Relaxed crystal structures

Al2GeS (I-42d), relaxed in r2SCAN+rVV10:
{"group": "I-42d", "cell": {"a": 5.548, "c": 11.291}, "sites": [["Al", "8d", 0.249, 0.25, 0.125], ["Ge", "4a", 0, 0, 0], ["S", "4b", 0, 0, 0.5]]}

CaGeN2 (I-42d), relaxed in r2SCAN+rVV10:
{"group": "I-42d", "cell": {"a": 5.421, "c": 7.072}, "sites": [["Ca", "4a", 0, 0, 0], ["Ge", "4b", 0, 0, 0.5], ["N", "8d", 0.3288, 0.25, 0.125]]}

MgGeAs2 (I-42d), relaxed in r2SCAN+rVV10:
{"group": "I-42d", "cell": {"a": 5.948, "c": 11.044}, "sites": [["Mg", "4a", 0, 0, 0], ["Ge", "4b", 0, 0, 0.5], ["As", "8d", 0.2751, 0.25, 0.125]]}

BeGeP2 (I-42d), relaxed in r2SCAN+rVV10:
{"group": "I-42d", "cell": {"a": 5.173, "c": 10.374}, "sites": [["Be", "4a", 0, 0, 0], ["Ge", "4b", 0, 0, 0.5], ["P", "8d", 0.2241, 0.25, 0.125]]}
